Relaxed structures: Fm-3m TaC(100) on Cmce BaB2Se6(001)

13 cells of TaC(100) on 3 of BaB2Se6(001), with [013] along [1-10]; the film is strained by +4.7% and −3.5% in the plane and +0.0% along its normal. The learned potential PET-MAD placed the film on the substrate, for up to three pairs of terminations. DFT then relaxed up to 6 Å on each side of the interface, with the rest of the substrate held and the rest of the film rigid, and the same atoms of each slab alone.

The interface (24 B, 12 Ba, 78 C, 72 Se and 78 Ta atoms), relaxed in r2SCAN+rVV10:
264
Lattice="6.8294 0 0 0.6461 19.0756 0 0 0 46.08" pbc="T T F"
Se 4.136 3.942 6.991
Se 6.627 10.3 6.991
Se 2.29 16.659 6.991
Se 3.715 0.757 7.356
Se 0.425 3.172 7.351
Se 6.207 7.116 7.356
Se 2.917 9.531 7.351
Se 1.869 13.474 7.356
Se 5.408 15.889 7.351
B 3.567 2.515 8.359
B 5.671 3.95 8.358
B 6.059 8.874 8.359
B 1.333 10.308 8.358
B 1.722 15.233 8.359
B 3.825 16.667 8.358
Ba 6.807 0.021 8.725
Ba 2.469 6.38 8.725
Ba 4.961 12.739 8.725
Se 1.799 2.913 9.279
Se 5.94 5.74 9.283
Se 4.29 9.272 9.279
Se 1.602 12.099 9.283
Se 6.782 15.63 9.279
Se 4.094 18.457 9.283
Se 4.979 2.708 9.886
Se 0.642 9.066 9.886
Se 3.134 15.425 9.886
Se 2.931 5.715 12.117
Se 5.423 12.073 12.117
Se 1.085 18.432 12.117
Se 1.148 2.506 12.582
Se 6.569 6.204 12.582
Se 3.64 8.864 12.582
Se 2.232 12.562 12.582
Se 6.132 15.223 12.582
Se 4.723 18.921 12.582
B 1.059 0.723 13.556
Ba 4.661 3.179 13.556
B 1.433 5.636 13.556
B 3.551 7.081 13.556
Ba 0.323 9.538 13.556
B 3.925 11.995 13.556
B 6.043 13.44 13.556
Ba 2.815 15.896 13.556
B 6.416 18.353 13.556
Se 2.752 0.155 14.53
Se 1.344 3.853 14.53
Se 5.244 6.513 14.53
Se 3.836 10.211 14.53
Se 0.906 12.872 14.53
Se 6.327 16.57 14.53
Se 6.39 0.644 14.994
Se 2.053 7.002 14.994
Se 4.544 13.361 14.994
Se 4.221 3.823 17.267
Se 6.713 10.182 17.267
Se 2.376 16.54 17.267
Se 3.512 0.673 17.731
Se 0.583 3.334 17.731
Se 6.004 7.032 17.731
Se 3.075 9.693 17.731
Se 1.667 13.39 17.731
Se 5.567 16.051 17.731
Ba 0 0 18.705
B 3.602 2.457 18.705
B 5.72 3.902 18.705
Ba 2.492 6.359 18.705
B 6.093 8.815 18.705
B 1.382 10.26 18.705
Ba 4.984 12.717 18.705
B 1.756 15.174 18.705
B 3.874 16.619 18.705
Se 1.909 3.025 19.679
Se 5.809 5.685 19.679
Se 4.4 9.383 19.679
Se 1.471 12.044 19.679
Se 6.892 15.742 19.679
Se 3.963 18.402 19.679
Se 5.1 2.535 20.143
Se 0.762 8.894 20.143
Se 3.254 15.252 20.143
Se 3.495 5.59 22.474
Se 0.757 18.613 22.621
Se 4.064 12.405 22.816
Se 4.689 8.728 22.946
Se 0.477 5.684 23.09
Ba 2.161 15.748 23.138
Se 4.445 18.569 23.178
Se 1.666 2.258 23.262
Se 5.576 15.187 23.277
Ba 5.184 3.062 23.362
Se 0.948 12.36 23.385
Ba 0.939 9.017 23.585
B 4.347 7.008 23.8
B 2.214 5.345 24.088
B 6.168 18.266 24.143
B 1.028 0.579 24.201
B 4.932 13.553 24.287
B 2.687 12.152 24.395
Se 5.856 6.053 24.933
Se 2.382 3.555 25.159
Se 2.787 6.947 25.241
Se 6.383 16.485 25.174
Se 3.055 18.456 25.166
Se 6.141 0.782 25.327
Se 6.28 12.37 25.301
Se 3.195 13.923 25.38
Se 3.04 10.516 25.545
C 1.313 0.311 27.949
C 3.981 1.781 27.919
C 6.665 3.264 27.924
C 1.024 7.647 27.926
C 6.387 10.552 27.926
C 0.77 14.981 27.935
C 3.449 16.45 27.942
Ta 6.077 1.012 28.041
C 2.51 4.712 27.952
C 5.188 6.173 27.954
Ta 3.11 6.904 28.028
C 3.732 9.075 27.996
Ta 1.623 9.867 28.04
Ta 4.315 11.247 28.042
C 2.224 12.08 28.02
Ta 6.979 12.821 28.029
C 4.926 13.513 27.968
Ta 2.873 14.206 28.039
C 6.115 17.914 27.957
Ta 1.908 2.543 28.078
Ta 4.595 3.976 28.105
Ta 0.423 5.453 28.113
Ta 5.801 8.356 28.103
Ta 5.518 15.762 28.075
Ta 1.383 17.14 28.1
Ta 4.017 18.678 28.059
Ta 1.319 0.34 30.206
C 6.071 1.032 30.191
Ta 4 1.74 30.204
C 1.925 2.532 30.169
Ta 6.643 3.151 30.213
C 4.592 3.976 30.167
Ta 2.523 4.751 30.219
C 0.423 5.423 30.175
Ta 5.173 6.217 30.224
C 3.111 6.894 30.183
Ta 1.072 7.656 30.219
C 5.801 8.395 30.17
Ta 3.681 9.044 30.21
C 1.64 9.87 30.164
Ta 6.399 10.604 30.208
C 4.312 11.285 30.163
Ta 2.253 12.098 30.202
C 6.986 12.757 30.172
Ta 4.913 13.503 30.205
C 2.848 14.251 30.193
Ta 0.767 14.903 30.206
C 5.533 15.733 30.166
Ta 3.438 16.403 30.215
C 1.365 17.167 30.164
Ta 6.131 17.988 30.207
C 4.029 18.625 30.165
C 1.318 0.298 32.43
Ta 6.071 1.037 32.387
C 3.993 1.775 32.429
Ta 1.911 2.491 32.374
C 6.673 3.249 32.427
Ta 4.595 3.973 32.372
C 2.515 4.702 32.43
Ta 0.448 5.455 32.377
C 5.192 6.167 32.437
Ta 3.113 6.912 32.387
C 1.034 7.641 32.433
Ta 5.786 8.354 32.386
C 3.721 9.12 32.431
Ta 1.635 9.83 32.379
C 6.392 10.575 32.426
Ta 4.32 11.317 32.382
C 2.237 12.037 32.429
Ta 6.998 12.794 32.39
C 4.92 13.507 32.434
Ta 2.849 14.243 32.391
C 0.767 14.986 32.431
Ta 5.508 15.693 32.371
C 3.444 16.45 32.429
Ta 1.365 17.175 32.374
C 6.115 17.904 32.427
Ta 4.044 18.654 32.377
Ta 1.319 0.303 34.633
C 6.072 1.036 34.633
Ta 3.995 1.77 34.633
C 1.919 2.504 34.633
Ta 6.672 3.238 34.633
C 4.595 3.971 34.633
Ta 2.519 4.705 34.633
C 0.442 5.439 34.633
Ta 5.195 6.172 34.633
C 3.119 6.906 34.633
Ta 1.042 7.64 34.633
C 5.795 8.373 34.633
Ta 3.719 9.107 34.633
C 1.642 9.841 34.633
Ta 6.395 10.574 34.633
C 4.318 11.308 34.633
Ta 2.242 12.042 34.633
C 6.995 12.775 34.633
Ta 4.918 13.509 34.633
C 2.842 14.243 34.633
Ta 0.765 14.976 34.633
C 5.518 15.71 34.633
Ta 3.442 16.444 34.633
C 1.365 17.177 34.633
Ta 6.118 17.911 34.633
C 4.042 18.645 34.633
Ta 6.073 1.037 36.804
Ta 1.92 2.504 36.804
Ta 4.596 3.972 36.804
Ta 0.443 5.439 36.804
Ta 3.12 6.907 36.804
Ta 5.796 8.374 36.804
Ta 1.643 9.841 36.804
Ta 4.319 11.309 36.804
Ta 6.996 12.776 36.804
Ta 2.843 14.243 36.804
Ta 5.519 15.711 36.804
Ta 1.366 17.178 36.804
Ta 4.043 18.645 36.804
C 1.32 0.305 36.876
C 3.996 1.772 36.876
C 6.672 3.24 36.876
C 2.519 4.707 36.876
C 5.196 6.174 36.876
C 1.043 7.642 36.876
C 3.719 9.109 36.876
C 6.395 10.576 36.876
C 2.243 12.044 36.876
C 4.919 13.511 36.876
C 0.766 14.979 36.876
C 3.442 16.446 36.876
C 6.119 17.913 36.876
Ta 1.324 0.307 38.932
Ta 4.001 1.774 38.932
Ta 6.677 3.241 38.932
Ta 2.524 4.709 38.932
Ta 5.2 6.176 38.932
Ta 1.047 7.644 38.932
Ta 3.724 9.111 38.932
Ta 6.4 10.578 38.932
Ta 2.247 12.046 38.932
Ta 4.923 13.513 38.932
Ta 0.77 14.98 38.932
Ta 3.447 16.448 38.932
Ta 6.123 17.915 38.932
C 6.077 1.038 39.147
C 1.924 2.505 39.147
C 4.601 3.972 39.147
C 0.448 5.44 39.147
C 3.124 6.907 39.147
C 5.801 8.374 39.147
C 1.648 9.842 39.147
C 4.324 11.309 39.147
C 7 12.777 39.147
C 2.847 14.244 39.147
C 5.524 15.711 39.147
C 1.371 17.178 39.147
C 4.047 18.646 39.147

The strained slab of Fm-3m TaC(100) alone (78 C and 78 Ta atoms), relaxed in r2SCAN+rVV10:
156
Lattice="6.8294 0 0 0.6461 19.0756 0 0 0 25.6" pbc="T T F"
C 4.171 1.457 7.184
C 6.847 2.925 7.184
C 2.694 4.392 7.184
C 5.371 5.859 7.184
C 1.218 7.327 7.184
C 3.894 8.794 7.184
C 6.571 10.262 7.184
C 2.417 11.729 7.184
C 5.094 13.196 7.184
C 0.941 14.664 7.184
C 3.617 16.131 7.184
C 6.294 17.598 7.184
C 2.141 19.066 7.184
Ta 6.248 0.724 7.38
Ta 2.095 2.191 7.379
Ta 4.771 3.658 7.379
Ta 0.618 5.126 7.38
Ta 3.294 6.593 7.38
Ta 5.971 8.061 7.38
Ta 1.818 9.528 7.38
Ta 4.494 10.995 7.38
Ta 7.171 12.462 7.379
Ta 3.018 13.93 7.38
Ta 5.694 15.397 7.38
Ta 1.541 16.865 7.379
Ta 4.217 18.332 7.38
C 6.247 0.724 9.444
C 2.094 2.191 9.444
C 4.771 3.658 9.444
C 0.618 5.125 9.444
C 3.294 6.593 9.444
C 5.971 8.061 9.444
C 1.818 9.528 9.444
C 4.494 10.995 9.444
C 7.17 12.462 9.444
C 3.018 13.93 9.444
C 5.694 15.397 9.444
C 1.541 16.864 9.444
C 4.217 18.331 9.444
Ta 4.171 1.457 9.501
Ta 6.847 2.924 9.501
Ta 2.695 4.392 9.501
Ta 5.371 5.86 9.501
Ta 1.218 7.327 9.501
Ta 3.894 8.793 9.501
Ta 6.571 10.262 9.501
Ta 2.418 11.729 9.501
Ta 5.094 13.196 9.501
Ta 0.941 14.663 9.501
Ta 3.617 16.131 9.501
Ta 6.294 17.599 9.501
Ta 2.141 19.066 9.501
Ta 6.246 0.725 11.656
C 4.17 1.46 11.705
Ta 2.094 2.192 11.655
C 6.847 2.926 11.705
Ta 4.77 3.661 11.655
C 2.693 4.393 11.705
Ta 0.617 5.128 11.656
C 5.37 5.862 11.705
Ta 3.293 6.595 11.655
C 1.217 7.329 11.705
Ta 5.97 8.062 11.655
C 3.893 8.796 11.705
Ta 1.817 9.53 11.655
C 6.569 10.263 11.705
Ta 4.493 10.997 11.655
C 2.416 11.731 11.705
Ta 7.169 12.464 11.655
C 5.093 13.198 11.705
Ta 3.017 13.932 11.655
C 0.94 14.665 11.705
Ta 5.693 15.398 11.655
C 3.617 16.134 11.705
Ta 1.539 16.866 11.655
C 6.292 17.599 11.705
Ta 4.217 18.335 11.655
C 2.139 19.067 11.705
C 6.247 0.724 13.906
Ta 4.171 1.458 13.906
C 2.095 2.191 13.906
Ta 6.847 2.925 13.906
C 4.771 3.659 13.906
Ta 2.695 4.392 13.906
C 0.618 5.126 13.906
Ta 5.371 5.859 13.906
C 3.294 6.593 13.906
Ta 1.218 7.327 13.906
C 5.971 8.061 13.906
Ta 3.894 8.794 13.906
C 1.818 9.528 13.906
Ta 6.571 10.262 13.906
C 4.494 10.995 13.906
Ta 2.418 11.729 13.906
C 7.17 12.463 13.906
Ta 5.094 13.196 13.906
C 3.018 13.93 13.906
Ta 0.941 14.664 13.906
C 5.694 15.397 13.906
Ta 3.617 16.131 13.906
C 1.541 16.865 13.906
Ta 6.294 17.598 13.906
C 4.217 18.332 13.906
Ta 2.141 19.066 13.906
Ta 6.248 0.724 16.077
C 4.172 1.46 16.149
Ta 2.096 2.192 16.077
C 6.848 2.927 16.149
Ta 4.772 3.659 16.077
C 2.695 4.394 16.149
Ta 0.619 5.126 16.077
C 5.371 5.862 16.149
Ta 3.295 6.594 16.077
C 1.218 7.329 16.149
Ta 5.972 8.061 16.077
C 3.895 8.796 16.149
Ta 1.819 9.528 16.077
C 6.571 10.264 16.149
Ta 4.495 10.996 16.077
C 2.418 11.731 16.149
Ta 7.171 12.463 16.077
C 5.095 13.198 16.149
Ta 3.018 13.931 16.077
C 0.942 14.666 16.149
Ta 5.695 15.398 16.077
C 3.618 16.133 16.149
Ta 1.542 16.865 16.077
C 6.294 17.601 16.149
Ta 4.218 18.333 16.077
C 2.141 19.068 16.149
Ta 4.176 1.462 18.205
Ta 6.853 2.929 18.205
Ta 2.7 4.396 18.205
Ta 5.376 5.864 18.205
Ta 1.223 7.331 18.205
Ta 3.899 8.798 18.205
Ta 6.576 10.266 18.205
Ta 2.423 11.733 18.205
Ta 5.099 13.2 18.205
Ta 0.946 14.668 18.205
Ta 3.623 16.135 18.205
Ta 6.299 17.602 18.205
Ta 2.146 19.07 18.205
C 6.253 0.725 18.42
C 2.1 2.192 18.42
C 4.776 3.66 18.42
C 0.624 5.127 18.42
C 3.3 6.594 18.42
C 5.976 8.062 18.42
C 1.823 9.529 18.42
C 4.5 10.996 18.42
C 7.176 12.464 18.42
C 3.023 13.931 18.42
C 5.699 15.399 18.42
C 1.546 16.866 18.42
C 4.223 18.333 18.42
